Relaxed point defects in Sr7W4O19 (C2/m)

Each is one defect in a periodic cell, named by the atoms that it adds and removes. Nearby atoms may have rearranged, and its site needn't be the most stable one. Unless it was free, the lattice is the bulk crystal's, which may come from another functional.

O in place of one Sr atom (O58Sr20W12, charge -3, atomic moments summing to 0.9 μB), loosely relaxed in r2SCAN:
90
Lattice="-1.4903 0 10.3351 6.8641 -8.3953 0.0038 6.8641 8.3953 0.0038" pbc="T T T"
Sr 6.839 -2.788 0.024
O 6.879 -0.087 0.015
Sr 6.917 2.831 0.03
O 6.782 5.458 0.005
Sr 2.785 -2.736 0.851
Sr 9.604 -0.073 0.948
Sr 2.774 2.726 0.912
O 2.594 0.127 1.136
O 9.392 -2.781 1.171
O 9.347 2.956 1.195
O 11.934 -1.331 1.345
O 5.036 -4.149 1.398
O 4.959 -1.312 1.397
O 5.131 1.507 1.447
O 11.751 1.49 1.414
O 4.881 4.33 1.418
W 6.11 0.027 1.84
W 6.129 5.631 1.828
W 6.099 -5.601 1.861
O 7.46 -7.005 2.129
O 7.699 6.835 2.147
O 7.609 -4.336 2.232
O 7.432 -1.494 2.23
O 7.72 1.172 2.185
O 7.314 4.073 2.316
W 8.812 -2.804 2.924
W 2.035 0.022 2.88
W 8.814 2.859 2.971
Sr 5.257 -2.747 3.515
O 9.837 -1.376 3.508
O 3.022 1.458 3.505
Sr 5.248 2.951 3.535
O 2.89 -4.13 3.636
O 3.112 -1.259 3.612
Sr 12.119 0.043 3.555
O 9.944 1.565 3.64
O 5.735 -5.594 3.7
O 5.773 0.023 3.684
O 3.027 4.311 3.689
O 5.729 5.792 3.665
O 0.78 0.055 4.299
O 7.584 2.608 4.443
O 7.618 -2.801 4.463
Sr 8.125 0.068 4.661
Sr 8.089 -5.683 4.762
Sr 8.037 5.961 4.912
Sr 4.219 0.242 5.581
Sr 4.061 5.75 5.601
Sr 4.143 -5.553 5.652
O 4.775 -3.033 5.897
O 11.327 -0.03 5.873
O 4.648 2.713 5.936
O 6.241 5.091 6.471
O 6.555 -5.37 6.68
O 2.317 -3.99 6.667
O 2.784 -1.318 6.674
O 6.589 0.092 6.682
O 9.12 -1.243 6.775
O 2.369 1.572 6.752
O 9.329 -4.113 6.906
Sr 7.076 -2.77 6.878
O 9.248 1.475 6.895
Sr 7.033 2.811 6.864
O 0.258 -1.56 7.165
W 3.534 -2.819 7.375
W 10.261 0.038 7.42
W 3.466 2.861 7.483
O 4.827 -7.025 8.041
O 5.082 -1.63 8.084
O 4.604 1.131 8.134
O 4.538 6.727 8.106
O 4.514 -4.422 8.159
O 4.852 4.045 8.234
W 6.111 -5.612 8.435
W 6.19 5.697 8.353
W 6.158 -0.016 8.492
Sr 2.187 -0.039 8.812
O 7.334 4.351 8.94
O 7.099 -4.153 9.041
O 7.178 1.437 9.047
O 2.91 -2.593 9.111
O 7.408 -1.253 9.073
O 0.355 1.536 9.126
O 9.818 0.097 9.236
O 2.847 2.774 9.229
O 0.208 -1.423 9.433
Sr 9.542 -2.842 9.461
Sr 9.476 2.747 9.469
Sr 5.358 -8.354 10.307
O 5.231 -5.608 10.321

O in place of one Sr atom (O58Sr20W12, charge +1, atomic moments summing to 0.8 μB), loosely relaxed in r2SCAN:
90
Lattice="-1.4903 0 10.3351 6.8641 -8.3953 0.0038 6.8641 8.3953 0.0038" pbc="T T T"
O 6.874 0.002 0.016
O 7.018 -5.709 0.117
O 7.002 5.702 0.108
Sr 2.76 -2.869 0.841
Sr 2.764 2.869 0.838
Sr 9.47 0 0.927
O 2.656 0.011 1.013
O 9.39 -2.825 1.157
O 9.39 2.83 1.156
O 5.021 -4.214 1.298
O 11.905 -1.437 1.275
O 11.908 1.44 1.274
O 5.017 4.214 1.308
O 4.994 -1.395 1.393
O 4.997 1.397 1.392
W 6.11 -5.553 1.833
W 6.073 0 1.843
W 6.109 5.556 1.834
O 7.559 -4.303 2.246
O 7.547 -1.358 2.224
O 7.547 1.365 2.224
O 7.559 4.309 2.244
O 7.516 -7.11 2.477
O 7.519 7.11 2.457
W 2.068 0.003 2.684
W 8.861 -2.79 2.93
W 8.86 2.789 2.929
Sr 12.06 0.001 3.296
Sr 5.233 -2.789 3.528
Sr 5.233 2.788 3.528
O 5.701 -5.606 3.648
O 3.037 -4.24 3.58
O 9.917 -1.44 3.58
O 2.962 -1.315 3.628
O 2.965 1.315 3.632
O 9.916 1.439 3.577
O 3.037 4.241 3.581
O 5.705 5.619 3.65
O 5.722 0.002 3.679
O 7.627 -2.805 4.423
O 7.627 2.813 4.423
Sr 8.1 -5.592 4.724
Sr 8.121 -0.002 4.673
Sr 8.101 5.588 4.723
O 0.133 0.017 5.169
Sr 4.144 -5.558 5.619
Sr 4.127 -0.004 5.615
Sr 4.145 5.556 5.621
O 11.723 0.006 5.813
O 4.69 -2.933 5.963
O 4.692 2.94 5.96
O -0.647 -0.011 6.232
O 6.509 -5.437 6.648
O 6.574 0 6.646
O 6.512 5.437 6.649
O 2.43 -1.498 6.712
O 9.334 -1.313 6.708
O 9.334 1.304 6.697
O 2.438 1.493 6.715
O 9.226 -4.199 6.797
Sr 7.069 -2.766 6.833
Sr 7.067 2.764 6.833
O 9.23 4.193 6.805
W 3.416 -2.837 7.423
W 3.418 2.838 7.421
W 10.266 -0.002 7.61
O 4.68 -6.986 8.138
O 4.749 -1.358 8.088
O 4.76 1.375 8.089
O 4.689 6.998 8.133
O 4.664 -4.331 8.29
O 4.658 4.343 8.281
W 6.186 -5.599 8.423
W 6.136 0.001 8.447
W 6.186 5.598 8.423
O 7.242 -4.22 9.005
O 0.373 -1.445 8.998
O 7.247 -1.368 8.997
Sr 2.432 -0.001 8.983
O 0.373 1.441 8.984
O 7.252 1.367 8.999
O 7.239 4.217 9.004
O 2.858 -2.75 9.182
O 9.567 -0.001 9.241
O 2.863 2.755 9.182
Sr 9.495 -2.817 9.439
Sr 9.494 2.82 9.438
Sr 5.383 -2.761 10.318
Sr -1.427 0 10.254
Sr 5.381 2.764 10.318

O in place of one W atom (O58Sr21W11, charge +2), loosely relaxed in r2SCAN:
90
Lattice="-1.4903 0 10.3351 6.8641 -8.3953 0.0038 6.8641 8.3953 0.0038" pbc="T T T"
Sr 13.676 0.026 0.012
O 6.878 5.598 0.028
Sr 6.935 -2.849 0.129
Sr 2.667 -2.653 0.868
Sr 9.719 -0.182 0.919
Sr 2.618 2.849 0.963
O 2.452 -0.005 1.135
O 9.478 -2.969 1.152
O 9.225 2.366 1.219
O 5.115 1.207 1.338
O 11.81 1.442 1.343
O 4.863 -4.181 1.448
O 11.863 -1.483 1.406
O 4.998 -1.08 1.439
O 5.13 4.12 1.37
O 8.033 1.549 1.666
W 6.02 -5.561 1.916
O 5.681 0.034 1.888
W 6.129 5.582 1.886
O 7.428 -7.005 2.207
O 7.49 -4.339 2.236
O 7.629 -1.535 2.246
O 7.755 4.249 2.198
O 7.52 6.904 2.267
W 8.873 -2.773 2.907
W 1.927 0.045 2.905
W 8.84 2.9 3.126
Sr 5.338 -2.598 3.501
Sr 12.093 0.046 3.524
O 2.965 1.4 3.537
Sr 5.102 2.744 3.487
O 9.975 -1.462 3.566
O 3.015 -1.3 3.552
O 5.651 0.126 3.609
O 3.021 4.188 3.603
O 5.657 -5.644 3.716
O 9.859 1.483 3.672
O 5.78 5.437 3.692
O 3.046 -4.221 3.797
O 7.515 2.643 4.364
O 7.669 -2.879 4.483
Sr 8.076 -0.083 4.531
O 0.741 -0.009 4.453
Sr 8.09 -5.526 4.686
Sr 8.101 5.774 4.709
Sr 4.05 0.027 5.602
Sr 4.106 5.59 5.61
Sr 4.178 -5.611 5.728
O 11.477 -0.012 5.926
O 4.594 2.763 5.927
O 4.63 -2.605 6.015
O 6.602 0.004 6.569
O 6.558 -5.576 6.699
O 9.181 -1.327 6.732
O 9.145 4.279 6.691
O 6.55 5.583 6.659
O 2.332 -1.404 6.822
O 9.218 1.404 6.849
Sr 6.992 2.897 6.826
O 9.231 -4.215 6.871
Sr 7.056 -2.799 6.854
Sr 0.108 0.082 6.856
O 2.372 1.432 6.852
W 3.318 -2.825 7.417
W 10.239 -0.004 7.407
W 3.41 2.816 7.445
O 4.597 -4.324 8.045
O 4.763 -7.01 8.117
O 4.804 -1.373 8.097
O 4.86 1.383 8.121
O 4.765 4.2 8.127
O 4.667 6.859 8.097
W 6.286 0.115 8.353
W 6.095 -5.571 8.501
W 6.136 5.627 8.456
O 7.169 -4.169 9.008
O 0.337 -1.369 8.981
O 7.266 4.27 9.043
O 7.25 -1.28 9.067
O 7.306 1.416 9.053
O 0.343 1.495 9.088
O 2.898 -2.721 9.201
O 9.76 -0.041 9.197
O 2.917 2.747 9.243
Sr 9.55 -2.866 9.419
Sr 2.463 0.119 9.427
Sr 9.557 2.738 9.413
O 4.793 -0.726 9.46
O 5.248 -5.53 10.329
Sr 5.353 2.894 10.285

O in place of one W atom (O58Sr21W11, charge +4), loosely relaxed in r2SCAN:
90
Lattice="-1.4903 0 10.3351 6.8641 -8.3953 0.0038 6.8641 8.3953 0.0038" pbc="T T T"
O 6.753 -5.54 0.021
Sr 13.702 -0.003 0.036
O 6.885 5.528 0.09
Sr 2.572 -2.717 0.921
Sr 9.81 -0.003 0.873
Sr 2.576 2.81 0.918
O 9.318 -2.571 1.153
O 2.472 0.03 1.162
O 9.28 2.549 1.242
O 4.887 -4.197 1.401
O 11.853 -1.459 1.381
O 5.216 1.149 1.402
O 11.844 1.436 1.44
O 4.971 4.173 1.395
O 8.15 -1.676 1.532
O 5.153 -1.22 1.491
O 8.108 1.679 1.659
W 6.044 -5.567 1.919
O 5.846 -0.04 1.948
W 6.07 5.577 1.889
O 7.511 -6.86 2.248
O 7.524 -4.159 2.23
O 7.647 4.279 2.345
O 7.473 6.98 2.277
W 1.946 0.017 2.924
W 8.78 -2.851 3.094
W 8.825 2.899 3.179
Sr 5.136 -2.727 3.481
O 5.796 0.006 3.452
Sr 5.144 2.721 3.473
O 9.846 -1.477 3.618
O 2.997 -1.338 3.571
Sr 12.095 -0.027 3.562
O 3.016 1.356 3.567
O 2.968 4.198 3.632
O 5.705 -5.494 3.727
O 9.882 1.504 3.689
O 5.696 5.535 3.7
O 3.025 -4.2 3.848
O 7.502 -2.57 4.379
O 7.513 2.57 4.41
O 0.743 0.052 4.465
Sr 8.037 5.759 4.716
Sr 8.094 -5.739 4.762
Sr 8.159 0.015 4.785
Sr 4.084 0.056 5.593
Sr 4.182 5.524 5.713
Sr 4.167 -5.68 5.757
O 4.553 2.887 5.858
O 4.719 -2.532 6
O 11.505 0.03 5.954
O 6.494 0.1 6.552
O 6.53 -5.51 6.716
O 9.245 -1.373 6.748
O 9.101 4.226 6.709
O 6.561 5.627 6.703
O 9.226 -4.249 6.823
O 2.357 -1.449 6.795
O 2.344 1.411 6.813
Sr 7.168 -2.885 6.851
Sr 0.137 -0.005 6.919
O 9.211 1.344 6.855
Sr 6.906 2.802 6.859
O 4.897 -1.801 7.337
W 10.278 -0.036 7.439
W 3.411 2.751 7.439
W 3.198 -2.887 7.532
O 4.84 1.513 8.011
O 4.738 -6.947 8.133
O 4.52 -4.283 8.068
O 4.706 4.299 8.141
O 4.711 6.944 8.168
W 6.261 0.006 8.401
W 6.1 -5.6 8.513
W 6.142 5.581 8.493
O 7.34 -1.375 8.852
O 7.259 4.217 9.031
O 7.133 -4.181 9.07
O 0.331 -1.417 9.073
O 0.354 1.48 9.063
O 9.774 0.021 9.223
O 7.207 1.33 9.177
O 2.871 2.769 9.233
Sr 9.56 -2.848 9.346
O 2.789 -2.658 9.26
Sr 9.509 2.664 9.399
O 4.917 -0.552 9.466
Sr 2.566 0.091 9.548
Sr 5.233 -2.852 10.286
Sr 5.269 2.815 10.266

O in place of one W atom (O58Sr21W11, charge -2), loosely relaxed in r2SCAN:
90
Lattice="-1.4903 0 10.3351 6.8641 -8.3953 0.0038 6.8641 8.3953 0.0038" pbc="T T T"
Sr 0.058 -0.002 0.202
Sr 2.818 -2.737 0.972
Sr 9.594 0.001 0.962
Sr 2.818 2.742 0.968
O 9.359 -2.864 1.179
O 9.357 2.87 1.18
O 4.901 -4.194 1.326
O 5.084 -1.379 1.297
O 2.685 0.002 1.324
O 5.084 1.383 1.3
O 4.903 4.196 1.32
O 11.843 -1.417 1.377
O 11.843 1.419 1.376
W 6.034 -5.57 1.901
W 6.18 0.001 1.863
W 6.034 5.571 1.901
O 7.569 -6.598 2.031
O 7.566 6.601 2.033
O 7.611 -1.29 2.161
O 7.611 1.291 2.162
O 7.294 -4.001 2.262
O 7.293 4.003 2.263
O 2.534 0.001 2.749
W 8.794 -2.865 2.94
W 8.793 2.867 2.943
O 3.158 -1.197 3.376
O 3.158 1.196 3.375
Sr 5.294 -2.783 3.454
Sr 5.293 2.786 3.453
O 2.868 -4.088 3.559
O 9.902 -1.528 3.598
Sr 12.041 0 3.592
O 9.902 1.53 3.599
O 2.87 4.09 3.555
O 5.65 -5.581 3.712
O 5.763 0 3.661
O 5.648 5.583 3.711
O 7.596 -2.625 4.456
O 7.594 2.626 4.456
Sr 8.053 -6.101 4.586
Sr 8.05 6.104 4.583
O 0.389 0.002 4.704
Sr 8.169 -0.001 4.688
Sr 4.168 -0.005 5.63
Sr 4.123 -5.63 5.705
Sr 4.119 5.62 5.7
O 4.57 -2.691 5.804
O 4.572 2.696 5.804
O 11.349 0.001 5.952
O 6.587 -0.006 6.637
O 6.573 -5.699 6.725
O 9.206 -4.265 6.74
O 6.569 5.691 6.722
Sr 6.988 -2.852 6.814
O 2.353 -1.406 6.799
O 2.365 1.391 6.807
Sr 6.986 2.848 6.815
O 9.22 4.246 6.758
O 9.196 -1.389 6.891
O 9.183 1.371 6.874
Sr 0.008 0 6.979
W 3.404 -2.794 7.37
W 3.404 2.794 7.369
W 10.218 0 7.515
O 4.8 -4.183 7.94
O 4.766 4.218 7.938
O 4.737 -1.327 8.066
O 4.763 1.357 8.066
O 4.706 -6.95 8.156
O 4.734 6.985 8.166
W 6.183 0.001 8.449
W 6.13 -5.592 8.536
W 6.13 5.597 8.534
O 7.267 -4.232 9.013
O 7.256 -1.388 8.995
O 7.268 1.378 8.999
O 7.253 4.223 9.005
O 2.91 -2.804 9.153
O 0.351 -1.452 9.195
O 0.338 1.444 9.194
O 2.907 2.795 9.151
Sr 2.811 0.004 9.347
O 9.716 -0.002 9.289
Sr 9.495 -2.834 9.465
Sr 9.492 2.838 9.467
O 5.183 -5.411 10.238
O 5.186 5.418 10.238
Sr 5.372 -2.789 10.33
O 5.369 0.004 10.265
Sr 5.374 2.791 10.331

O in place of one W atom (O58Sr21W11, charge -4), loosely relaxed in r2SCAN:
90
Lattice="-1.4903 0 10.3351 6.8641 -8.3953 0.0038 6.8641 8.3953 0.0038" pbc="T T T"
Sr 13.643 0.004 0.014
Sr 6.82 -2.626 0.083
Sr 6.804 2.608 0.081
O 4.79 1.247 0.949
Sr 2.733 2.772 0.937
Sr 2.684 -2.784 0.969
O 4.772 -1.236 0.984
O 9.45 -2.986 1.148
O 2.359 0.047 1.073
Sr 9.365 0.009 1.1
O 9.437 3.001 1.172
O 11.834 -1.52 1.256
O 11.767 1.521 1.317
O 5.121 -4.078 1.457
O 5.079 4.055 1.533
O 4.959 0.009 1.759
W 6.086 -5.566 1.922
W 6.083 5.533 1.921
O 7.447 6.975 2.108
O 7.328 -7.099 2.194
O 7.676 -4.518 2.253
O 7.49 -1.676 2.256
O 7.558 1.585 2.274
O 7.616 4.428 2.31
W 1.906 -0.001 2.845
W 8.853 -2.813 2.903
W 8.852 2.819 2.931
Sr 5.353 -2.258 3.41
O 2.943 -1.382 3.442
Sr 12.111 0.002 3.438
O 2.912 1.408 3.432
Sr 5.374 2.157 3.399
O 9.873 -1.392 3.477
O 9.915 1.458 3.564
O 5.706 -5.688 3.712
O 3.049 -4.212 3.656
O 3.066 4.272 3.686
O 5.693 5.773 3.698
O 5.733 -0.068 4.227
O 0.74 -0.055 4.425
O 7.655 -2.967 4.477
O 7.646 2.92 4.494
Sr 8.013 0.026 4.62
Sr 8.155 -5.527 4.702
Sr 8.115 5.586 4.679
Sr 4.141 -5.453 5.582
Sr 4.142 5.603 5.606
O 4.616 -2.839 5.916
O 11.53 -0.125 5.858
Sr 4.207 0.02 5.887
O 4.586 2.655 5.884
O 6.557 -5.519 6.653
O 9.19 -1.276 6.659
O 9.151 4.327 6.727
O 6.554 5.725 6.664
O 9.299 -4.19 6.819
Sr 7.023 -2.738 6.816
Sr 0.119 0.006 6.823
O 6.658 0.176 6.762
O 9.358 1.446 6.767
O 2.301 1.488 6.838
Sr 7.004 2.772 6.842
O 2.395 -1.396 6.898
W 3.423 -2.827 7.43
W 10.3 0.001 7.365
W 3.447 2.799 7.435
O 4.953 -7.174 8.038
O 4.548 -4.471 8.036
O 4.939 4.066 7.979
O 4.901 -1.484 8.096
O 4.558 6.76 8.102
O 4.631 1.251 8.195
W 6.127 -5.591 8.473
W 6.128 5.564 8.483
W 6.252 -0.005 8.594
O 7.12 -4.131 8.956
O 0.256 -1.368 9.023
O 7.438 -1.356 8.978
O 0.473 1.536 9.013
O 7.295 1.473 9.038
O 7.357 4.303 8.964
O 9.781 0.089 9.131
O 2.936 -2.832 9.215
O 2.935 3.005 9.215
Sr 2.581 -0.031 9.316
Sr 9.507 -2.792 9.458
Sr 9.489 2.77 9.477
O 5.3 -5.636 10.289
O 5.608 -0.035 10.317
O 5.3 5.424 10.288

O in place of one W atom (O58Sr21W11, charge -6), loosely relaxed in r2SCAN:
90
Lattice="-1.4903 0 10.3351 6.8641 -8.3953 0.0038 6.8641 8.3953 0.0038" pbc="T T T"
Sr 0.035 0.014 0.018
Sr 6.758 -2.679 0.086
Sr 6.778 2.741 0.056
Sr 2.618 -3.014 0.942
Sr 2.829 2.977 0.912
Sr 9.503 0.031 1.025
O 4.856 1.92 1.006
O 9.398 -2.734 1.08
O 4.593 -1.741 1.143
O 2.261 0.126 1.093
O 9.376 2.889 1.161
O 5.081 -4.274 1.257
O 12.054 -1.29 1.321
O 11.766 1.47 1.347
O 4.87 4.492 1.264
W 6.124 -5.619 1.905
W 6.12 5.582 1.91
O 4.569 -0.521 1.978
O 7.656 -4.47 2.158
O 7.357 -1.732 2.235
O 7.299 -7.16 2.298
O 7.754 1.291 2.343
O 7.313 4.086 2.267
O 7.736 6.734 2.261
W 8.801 -2.714 2.86
W 2.034 -0.033 2.918
W 8.828 2.736 2.953
Sr 5.454 1.859 3.225
Sr 5.28 -2.296 3.437
O 9.829 -1.294 3.435
O 2.934 -4.126 3.462
Sr 12.149 0.039 3.487
O 2.957 1.421 3.5
O 3.038 4.315 3.507
O 5.717 -5.55 3.696
O 10.025 1.556 3.694
O 5.697 5.814 3.687
O 2.953 -1.295 3.87
O 5.842 -0.191 4.367
O 0.75 -0.011 4.43
O 7.709 -2.924 4.477
O 7.678 2.816 4.51
Sr 8.183 -5.488 4.651
Sr 8.081 0.046 4.716
Sr 8.087 5.603 4.673
Sr 4.144 5.568 5.543
Sr 4.164 -5.434 5.576
O 4.657 -2.99 5.903
O 11.562 -0.171 5.882
Sr 4.181 0.045 5.882
O 4.644 2.812 5.859
O 6.574 -5.536 6.633
O 6.551 5.727 6.637
O 9.299 -4.154 6.669
O 9.21 -1.266 6.698
O 2.321 1.556 6.688
O 9.158 4.311 6.665
Sr 7.025 -2.739 6.795
O 2.41 -1.435 6.824
O 6.625 0.31 6.822
O 9.414 1.451 6.82
Sr 0.274 0.047 6.852
Sr 6.983 2.795 6.857
W 3.428 -2.832 7.39
W 10.364 -0.004 7.39
W 3.437 2.839 7.378
O 4.529 -4.581 8.036
O 4.942 -1.527 7.978
O 4.957 4.098 8.03
O 5.032 -7.251 8.05
O 4.571 6.746 8.137
O 4.571 1.324 8.179
W 6.166 -5.604 8.464
W 6.166 5.592 8.458
W 6.199 0.008 8.614
O 7.065 -4.084 8.95
O 7.389 4.301 8.933
O 0.298 -1.345 8.956
O 7.41 -1.304 8.992
O 0.574 1.579 8.957
O 2.969 -2.919 9.149
O 2.833 3.22 9.058
O 9.795 0.078 9.158
O 7.236 1.443 9.162
Sr 9.528 -2.685 9.463
Sr 9.54 2.753 9.493
Sr 2.82 0.124 9.981
O 5.34 -0.111 10.239
O 5.375 -5.767 10.28
O 5.461 5.516 10.336

O in place of one W atom (O58Sr21W11, charge +3, atomic moments summing to 0.8 μB), loosely relaxed in r2SCAN:
90
Lattice="-1.4903 0 10.3351 6.8641 -8.3953 0.0038 6.8641 8.3953 0.0038" pbc="T T T"
O 6.781 -5.525 0.029
Sr 13.687 0.028 0.022
O 6.864 5.584 0.043
Sr 6.841 -2.876 0.06
Sr 2.642 -2.677 0.873
Sr 9.758 -0.107 0.881
Sr 2.568 2.865 0.94
O 2.47 -0.003 1.148
O 9.459 -2.876 1.177
O 9.263 2.464 1.201
O 4.843 -4.217 1.423
O 11.845 -1.475 1.411
O 5.182 1.14 1.36
O 11.853 1.424 1.371
O 5.067 4.139 1.376
O 5.086 -1.171 1.482
O 8.075 1.622 1.613
W 6.032 -5.559 1.917
O 7.893 -1.505 1.876
O 5.771 -0.032 1.916
W 6.1 5.584 1.892
O 7.498 -6.929 2.241
O 7.454 -4.239 2.275
O 7.708 4.265 2.251
O 7.488 6.94 2.272
W 1.937 0.03 2.912
W 8.84 -2.795 3.017
W 8.831 2.891 3.122
Sr 5.177 -2.705 3.532
O 5.739 0.035 3.542
Sr 12.096 0.023 3.542
Sr 5.125 2.707 3.469
O 2.997 -1.334 3.559
O 3.008 1.354 3.573
O 9.865 1.477 3.642
O 2.982 4.169 3.56
O 5.663 -5.617 3.723
O 9.941 -1.507 3.672
O 5.739 5.46 3.698
O 3.032 -4.228 3.806
O 7.569 -2.652 4.397
O 7.514 2.593 4.364
O 0.742 0.014 4.458
Sr 8.078 -5.656 4.699
Sr 8.149 -0.024 4.674
Sr 8.074 5.759 4.705
Sr 4.07 0.003 5.598
Sr 4.17 -5.637 5.74
Sr 4.165 5.563 5.678
O 11.486 0.011 5.937
O 4.592 2.796 5.91
O 4.618 -2.625 6.014
O 6.578 0.017 6.564
O 6.558 -5.582 6.695
O 9.155 4.242 6.724
O 6.56 5.583 6.679
O 9.193 -4.256 6.788
O 2.316 -1.428 6.801
O 9.217 -1.375 6.776
O 2.384 1.403 6.839
O 9.194 1.35 6.803
Sr 6.98 2.886 6.83
Sr 7.036 -2.802 6.866
Sr 0.116 0.042 6.876
W 3.306 -2.829 7.417
W 10.253 -0.011 7.421
W 3.393 2.807 7.422
O 4.709 -6.943 8.127
O 4.64 -4.275 8.075
O 4.767 -1.333 8.079
O 4.884 1.44 8.108
O 4.696 4.276 8.112
O 4.725 6.936 8.117
W 6.284 0.119 8.356
W 6.102 -5.572 8.491
W 6.137 5.621 8.476
O 7.19 -4.184 9.017
O 0.359 -1.401 9.02
O 7.247 -1.294 9.011
O 7.235 4.241 9.038
O 7.319 1.401 9.069
O 0.322 1.468 9.072
O 2.887 -2.728 9.203
O 9.767 -0.032 9.204
O 2.895 2.749 9.217
Sr 9.541 -2.828 9.383
O 4.786 -0.697 9.446
Sr 9.551 2.762 9.414
Sr 2.46 0.115 9.456
Sr 5.303 2.897 10.268

O in place of one W atom (O58Sr21W11, charge -1, atomic moments summing to 0.8 μB), loosely relaxed in r2SCAN:
90
Lattice="-1.4903 0 10.3351 6.8641 -8.3953 0.0038 6.8641 8.3953 0.0038" pbc="T T T"
Sr 0.064 -0.002 0.213
Sr 9.55 0 0.902
Sr 2.802 -2.734 0.981
Sr 2.8 2.739 0.976
O 9.351 -2.851 1.164
O 9.349 2.856 1.165
O 4.909 -4.196 1.321
O 5.062 -1.374 1.296
O 5.062 1.378 1.298
O 4.911 4.197 1.316
O 11.827 -1.418 1.366
O 2.662 0.002 1.419
O 11.829 1.419 1.365
W 6.029 -5.579 1.903
W 6.16 0.001 1.865
W 6.029 5.58 1.902
O 7.563 -6.61 2.077
O 7.561 6.614 2.08
O 7.589 -1.296 2.17
O 7.59 1.299 2.171
O 7.302 -4.019 2.265
O 7.302 4.022 2.266
O 2.498 0.001 2.836
W 8.79 -2.849 2.922
W 8.791 2.85 2.924
O 2.89 -4.11 3.536
Sr 5.292 -2.781 3.453
O 3.116 -1.201 3.464
Sr 11.902 -0.001 3.517
O 3.116 1.2 3.464
Sr 5.292 2.782 3.453
O 2.889 4.111 3.533
O 9.883 -1.512 3.596
O 9.883 1.512 3.596
O 5.641 -5.59 3.714
O 5.749 0.001 3.661
O 5.639 5.59 3.712
O 7.599 -2.665 4.456
O 7.598 2.669 4.456
Sr 8.075 -5.875 4.609
O 0.384 0.001 4.632
Sr 8.072 5.874 4.606
Sr 8.149 -0.001 4.69
Sr 4.176 -0.004 5.64
Sr 4.137 -5.624 5.702
Sr 4.134 5.611 5.695
O 4.583 -2.699 5.811
O 4.586 2.711 5.813
O 11.464 0.001 5.928
O 6.59 -0.007 6.637
O 6.588 -5.717 6.722
O 9.2 -4.277 6.709
O 9.216 4.255 6.73
O 6.585 5.704 6.719
Sr 6.996 -2.835 6.823
O 2.339 -1.412 6.769
O 2.354 1.396 6.78
O 9.225 1.357 6.83
Sr 6.995 2.829 6.823
O 9.243 -1.383 6.852
Sr 0.076 -0.002 7.05
W 3.401 -2.789 7.362
W 3.4 2.79 7.362
W 10.267 -0.001 7.496
O 4.794 -4.197 7.943
O 4.752 4.241 7.945
O 4.727 -1.319 8.063
O 4.759 1.359 8.063
O 4.729 -6.959 8.151
O 4.77 7.008 8.163
W 6.178 0.002 8.445
W 6.135 -5.586 8.533
W 6.136 5.592 8.532
O 7.272 -4.232 9.008
O 7.253 -1.387 8.989
O 7.268 1.376 8.993
O 7.254 4.219 9
O 2.911 -2.809 9.142
O 2.906 2.798 9.141
O 0.367 -1.448 9.19
O 9.716 -0.004 9.248
O 0.347 1.436 9.188
Sr 2.835 0.005 9.371
Sr 9.499 -2.834 9.464
Sr 9.497 2.839 9.467
O 5.203 -5.434 10.251
Sr 5.36 -2.797 10.331
O 5.373 0.004 10.274
Sr 5.361 2.799 10.333
O 5.207 5.444 10.252

O in place of one W atom (O58Sr21W11, charge -3, atomic moments summing to 0.9 μB), loosely relaxed in r2SCAN:
90
Lattice="-1.4903 0 10.3351 6.8641 -8.3953 0.0038 6.8641 8.3953 0.0038" pbc="T T T"
Sr 13.656 -0.004 0.011
Sr 6.869 -2.658 0.067
Sr 6.855 2.625 0.068
Sr 2.716 2.785 0.932
Sr 2.672 -2.818 0.96
Sr 9.397 -0.008 1.047
O 9.438 -2.947 1.135
O 4.814 -1.178 1.122
O 2.359 0.047 1.078
O 4.843 1.187 1.099
O 9.427 2.958 1.15
O 11.841 -1.509 1.271
O 11.774 1.518 1.323
O 5.122 -4.072 1.43
O 5.072 4.062 1.484
W 6.088 -5.565 1.913
O 4.771 0.007 1.89
W 6.088 5.536 1.909
O 7.467 6.958 2.142
O 7.337 -7.091 2.218
O 7.671 -4.499 2.235
O 7.477 -1.674 2.271
O 7.554 1.573 2.29
O 7.599 4.39 2.287
W 8.854 -2.8 2.898
W 1.906 0.002 2.862
W 8.857 2.8 2.92
Sr 12.111 0 3.448
Sr 5.367 2.375 3.447
Sr 5.342 -2.414 3.453
O 2.971 -1.359 3.48
O 9.878 -1.388 3.48
O 2.93 1.404 3.453
O 3.057 -4.202 3.611
O 9.927 1.454 3.571
O 5.705 -5.633 3.705
O 3.073 4.262 3.655
O 5.695 5.72 3.692
O 5.728 -0.025 4.101
O 0.748 -0.052 4.435
O 7.665 -2.963 4.481
O 7.667 2.924 4.496
Sr 8.055 0.028 4.602
Sr 8.153 -5.522 4.702
Sr 8.126 5.579 4.677
Sr 4.13 -5.459 5.59
Sr 4.131 5.597 5.607
Sr 4.138 0.034 5.808
O 4.606 -2.823 5.903
O 11.528 -0.112 5.863
O 4.588 2.689 5.886
O 6.547 -5.5 6.656
O 9.19 -1.276 6.655
O 6.582 0.13 6.668
O 6.548 5.675 6.661
Sr 7.023 -2.753 6.818
Sr 0.12 0.01 6.827
O 9.342 1.439 6.768
O 2.297 1.498 6.804
Sr 7.004 2.787 6.834
O 9.163 4.332 6.754
O 9.306 -4.18 6.87
O 2.403 -1.378 6.9
W 3.431 -2.808 7.445
W 10.295 -0.001 7.365
W 3.445 2.787 7.449
O 4.931 -7.148 8.039
O 4.923 4.05 8.039
O 4.557 -4.435 8.066
O 4.914 -1.505 8.083
O 4.57 6.756 8.094
O 4.617 1.227 8.151
W 6.132 -5.596 8.475
W 6.237 -0.017 8.542
W 6.135 5.565 8.48
O 7.132 -4.141 8.979
O 0.269 -1.369 9.004
O 7.439 -1.345 8.95
O 0.472 1.522 8.998
O 7.283 1.458 8.975
O 7.355 4.299 8.986
O 9.783 0.078 9.136
O 2.941 -2.754 9.236
O 2.927 2.915 9.238
Sr 2.6 -0.028 9.327
Sr 9.517 -2.813 9.448
Sr 9.499 2.758 9.459
O 5.313 -5.648 10.294
O 5.574 -0.04 10.261
O 5.32 5.46 10.299
